Relaxed structures from a DFT study of EtSH adsorbed on hydroxylated bixbyite In2O3(111), with 3.4 bridging OH per nm²

They can include metastable forms and reference structures, such as a clean host or a free molecule. Learned potentials proposed many of the starting structures, and made any amorphous part.

A slab (C2H18In48O78S), relaxed in r2SCAN+rVV10 with the first 49 atoms held:
147
Lattice="14.3236 0 0 -7.1618 12.4046 0 0 0 32" pbc="T T F"
H 4.276 0.312 5.001
H 11.913 3.546 5
H 5.291 8.563 5
H 0.086 6.326 5.257
H -1.729 9.163 5.256
H 1.632 9.319 5.257
O 4.125 0.157 5.938
O 12.12 3.493 5.937
O 5.232 8.755 5.94
O -0.043 6.332 6.211
O 1.694 9.202 6.211
O -1.659 9.272 6.21
O 3.449 5.996 6.622
O -3.696 6.417 6.621
O 0.241 12.394 6.621
O 8.838 3.029 6.812
O 5.363 3.233 6.812
O 7.277 6.14 6.812
O 10.528 0.131 6.859
O 2.008 3.218 6.858
O 8.942 9.053 6.859
In -1.904 5.331 7.169
In 3.492 8.091 7.17
In -1.595 11.385 7.169
In 3.666 1.933 7.328
In 7.031 1.986 7.265
In 10.812 2.209 7.328
In 9.084 5.096 7.264
In 5.364 5.319 7.264
In 7 8.26 7.328
In -0.003 8.269 7.389
In 1.7 5.216 7.525
In -3.497 8.32 7.525
In 1.79 11.269 7.525
In 0.347 2.245 7.673
In -5.394 10.978 7.673
In 5.04 11.583 7.672
O 1.87 0.644 7.817
O 12.826 1.298 7.816
O 6.782 10.46 7.818
O -0.257 4.351 8.133
O 3.517 10.007 8.134
O -3.268 10.448 8.133
O 5.279 0.783 8.196
O 11.002 4.181 8.196
O 5.197 7.437 8.195
O -1.653 7.294 8.305
O 1.667 7.327 8.305
O -0.021 10.185 8.306
O 7.31 2.257 9.323
O 5.44 4.946 9.328
O 8.709 5.21 9.322
O 10.552 1.843 9.523
O 3.477 2.342 9.526
O 7.444 8.217 9.522
O 1.939 4.879 9.689
O -3.905 8.286 9.694
O 1.962 11.645 9.689
O 0.289 2.019 9.849
O 5.264 11.647 9.849
O -5.553 11.132 9.854
In 2.054 0.868 10.166
In 5.409 1.288 10.202
In 12.535 1.345 10.169
In 10.499 4.047 10.201
In 5.555 7.073 10.205
In 6.889 10.184 10.168
In -0.003 4.137 10.314
In -3.566 10.329 10.332
In 3.574 10.338 10.312
In 8.757 1.203 10.448
In 7.154 4.137 10.364
In 8.9 6.987 10.45
In 3.813 4.217 10.463
In 1.78 6.923 10.451
In -2.061 7.399 10.464
In 0.266 10.492 10.459
O -0.295 6.247 10.77
O 1.897 9.021 10.765
O -1.597 9.539 10.806
O -3.269 12.383 10.946
O -1.937 3.383 10.95
O 5.192 9.04 10.951
O 6.883 0.066 11.109
O 10.825 5.924 11.117
O 3.757 6.425 11.133
O 5.595 3.042 11.379
O 8.883 3.336 11.373
O 6.985 6.033 11.372
O 12.643 0.94 12.316
O 1.651 0.98 12.314
O 7.183 10.482 12.314
O 9.01 7.491 12.449
O 9.139 0.861 12.453
O 0.261 3.947 12.493
O 3.322 4.073 12.464
O -3.856 10.197 12.536
O 3.607 10.665 12.497
O 1.478 6.981 12.801
O -1.905 7.601 12.756
O 0.405 10.242 12.783
In 2.114 9.079 12.937
In -0.364 6.036 12.951
In -1.73 9.679 13.024
In -1.697 3.052 13.113
In 5.363 9.413 13.112
In -3.666 12.356 13.104
In 14.32 0 13.21
In 7.33 0.043 13.292
In 3.491 6.053 13.326
In 10.643 6.343 13.304
In 8.967 2.969 13.443
In 7.272 6.291 13.44
In 10.827 0.175 13.463
In 1.888 2.936 13.466
In 5.229 3.171 13.451
In 8.753 9.295 13.459
O -1.765 11.674 13.737
O -2.015 5.051 13.781
O 3.785 8.139 13.772
O 7.059 2.146 13.897
O 8.952 5.061 13.897
O 5.463 5.241 13.895
O 3.67 1.848 14.055
O 10.886 2.265 14.053
O 6.913 8.302 14.052
O 0.025 1.94 14.406
O -5.516 11.409 14.413
O 5.457 11.463 14.406
O 2.174 4.787 14.7
O 1.894 11.94 14.746
O -4.169 8.071 14.761
H -0.115 1.948 15.358
H 5.518 11.335 15.358
H -5.461 11.533 15.366
S -0.645 9.006 15.521
H 2.361 4.758 15.642
H 9.734 7.749 15.566
H 0.012 10.181 15.59
H 1.849 12.383 15.6
H -3.349 10.337 15.795
H -2.158 11.402 16.544
C -2.729 10.484 16.68
H -2.406 8.356 16.903
C -1.83 9.281 16.881
H -3.38 10.599 17.552
H -1.248 9.346 17.801
